Relaxed structures: amorphous Si58Al37B5 oxide

A learned potential made each cell by melting and quenching, and DFT then relaxed it at 0 K.

A cell of the glass, with its volume free (Al13BO63Si21), relaxed in r2SCAN+rVV10:
98
Lattice="10.854 0 0 0 10.854 0 0 0 10.854" pbc="T T T"
Al 9.804 0.365 0.105
O 6.97 5.702 0.142
Si 4.606 3.085 0.238
Al 0.021 5.676 0.379
O 9.138 9.706 0.406
O 3.074 2.724 0.516
Si 3.672 8.019 0.456
O 5.583 1.858 0.572
O 0.782 0.091 0.736
Si 7.662 9.21 0.745
Si 9.058 3.332 0.77
O 2.281 7.422 0.888
O 6.67 10.494 0.923
O 9.703 1.852 1.028
Si 1.907 3.669 1.2
O 5.071 4.283 1.2
O 7.571 3.453 1.39
Si 6.597 4.768 1.377
O 9.821 4.575 1.525
O 4.577 8.577 1.669
O 0.175 6.625 1.903
O 2.496 4.898 2.04
O 1.102 2.636 2.177
O 7.618 8.569 2.253
Al 0.432 1.054 2.35
Al 1.972 6.539 2.424
O 6.641 5.484 2.847
O 9.967 10.845 2.903
Al 10.281 5.481 3.027
Si 4.035 8.73 3.191
O 3.17 10.13 3.335
O 3.061 7.496 3.495
Si 7.065 8.728 3.744
O 0.95 5.595 3.937
O 1.424 0.768 4.003
O 5.474 8.941 3.961
O 8.97 5.261 4.124
B 2.686 0.194 4.204
Si 7.478 5.818 4.188
Si 9.531 10.531 4.41
O 7.549 7.393 4.498
O 3.47 4.788 4.627
O 7.865 9.998 4.595
O 5.064 2.578 4.948
Si 1.914 4.752 4.895
O 10.217 9.184 5.053
O 3.311 0.611 5.34
O 9.88 1.006 5.262
O 1.215 3.346 5.34
Al 4.947 4.241 5.266
O 6.495 5.228 5.422
Al 0.665 1.608 5.49
Si 4.648 1.371 5.913
O 1.579 8.025 5.938
O 5.866 0.419 6.142
Al 7.049 10.109 6.348
O 1.739 5.459 6.411
Si 0.288 8.919 6.351
O 3.928 6.996 6.645
O 6.256 8.597 6.57
O 0.83 10.355 6.84
Si 2.318 6.934 6.881
O 4.999 4.31 7.107
O 0.859 1.997 7.232
Al 1.124 3.792 7.312
Al 6.454 5.339 7.276
O 4.126 1.88 7.401
Si 5.048 7.959 7.385
O 8.232 10.611 7.502
O 10.404 8.152 7.598
O 8.654 2.397 7.829
O 10.46 4.36 7.856
O 7.868 4.861 8.023
Si 4.077 3.349 8.116
O 4.118 9.061 8.076
Al 0.774 0.582 8.166
O 2.588 3.84 8.231
O 5.937 6.762 8.221
Si 9.059 3.881 8.435
O 1.808 7.117 8.41
Si 8.602 0.941 8.483
Si 0.346 7.659 8.949
Al 3.862 10.377 9.106
O 10.138 0.637 9.178
O 2.151 0.255 9.254
O 5.342 0.242 9.446
O 4.864 3.432 9.517
O 0.675 9.045 9.784
O 7.791 1.014 9.918
O 10.43 6.641 9.879
Al 6.229 6.93 10.04
O 9.117 3.698 10.057
O 4.537 7.198 10.293
O 7.125 8.334 10.387
Si 1.631 10.084 10.506
Si 6.313 0.687 10.626
O 3.183 9.548 10.66
O 1.033 4.318 10.852

A cell of the glass, with its volume free (Al12B2O63Si21), relaxed in r2SCAN+rVV10:
98
Lattice="11.2974 0 0 0 11.2974 0 0 0 11.2974" pbc="T T T"
O 1.616 5.586 0.033
Si 6.054 2.841 0.084
Al 3.037 9.702 0.234
O 8.13 11.198 0.24
O 5.162 1.52 0.297
O 1.576 10.929 0.563
O 2.127 8.267 0.79
O 8.452 6.035 1.087
O 6.957 8.774 1.081
O 4.199 10.564 1.19
Al 10.694 2.284 1.348
O 10.913 9.429 1.324
Al 8.381 7.72 1.39
Al 5.266 8.122 1.404
O 5.374 6.42 1.507
Si 4.478 0.774 1.583
Si 2.438 2.992 1.584
O 6.317 3.508 1.577
O 9.424 3.473 1.657
Si 0.496 10.725 1.815
O 0.867 3.015 1.891
Al 4.92 4.843 1.878
O 10.796 0.67 1.961
Si 9.315 5.031 2.014
O 3.176 1.601 2.055
O 3.355 4.201 2.108
O 10.563 5.85 2.549
O 5.62 0.854 2.766
O 9.033 8.288 2.974
O 5.042 8.752 3.006
Al 6.999 3.576 3.134
O 1.327 10.35 3.139
O 8.236 4.84 3.38
O 5.598 4.529 3.654
Al 10.466 7.146 3.694
O 7.694 10.757 3.723
O 0.643 7.904 3.906
Si 6.56 0.57 4.013
O 7.342 2.148 4.162
Si 8.52 9.393 4.164
Si 1.437 9.222 4.316
Si 4.476 8.375 4.446
O 2.971 8.875 4.624
O 4.564 6.754 4.652
O 9.861 9.781 4.925
Si 8.481 5.352 4.998
Si 5.438 5.485 4.987
O 9.59 6.457 5.049
O 7.467 8.484 4.959
O 5.711 0.422 5.377
O 6.983 5.742 5.475
O 8.89 3.887 5.597
Si 8.008 2.547 5.739
O 5.315 9.001 5.711
O 0.797 9.842 5.678
B 10.789 10.118 5.94
B 6.662 9.032 5.954
O 8.694 1.202 6.108
O 4.693 4.616 6.115
Si 4.657 0.547 6.638
O 6.716 2.927 6.58
O 4.277 2.113 6.779
O 3.346 10.939 6.779
Si 5.23 3.385 6.996
O 7.253 9.631 6.994
O 10.433 10.678 7.099
Al 9.496 0.722 7.568
O 5.359 0.015 8.083
O 10.131 2.182 8.273
Al 3.788 10.193 8.304
O 4.465 8.628 8.43
Al 6.933 10.526 8.414
O 5.381 3.862 8.509
O 8.251 0.387 8.819
O 2.993 4.59 9.292
O 1.045 1.306 9.414
Si 11.13 2.339 9.502
Si 4.576 4.756 9.564
O 4.991 6.306 9.558
O 0.422 3.835 9.744
O 2.545 7.367 9.705
Si 4.15 7.687 9.673
O 6.824 9.578 9.848
O 2.782 10.326 9.765
O 11.014 10.132 10.036
Al 1.197 11.069 10.102
Al 8.505 1.216 10.417
Si 1.844 4.27 10.398
O 7.374 2.527 10.576
O 0.023 7.56 10.722
O 10.172 1.92 10.851
O 5.089 4.116 10.978
Si 1.591 7.183 11.025
O 4.466 8.467 11.104
Si 10.653 8.985 11.084
O 2.469 3.044 11.24
O 9.005 8.662 11.205
Si 7.644 9.723 11.18
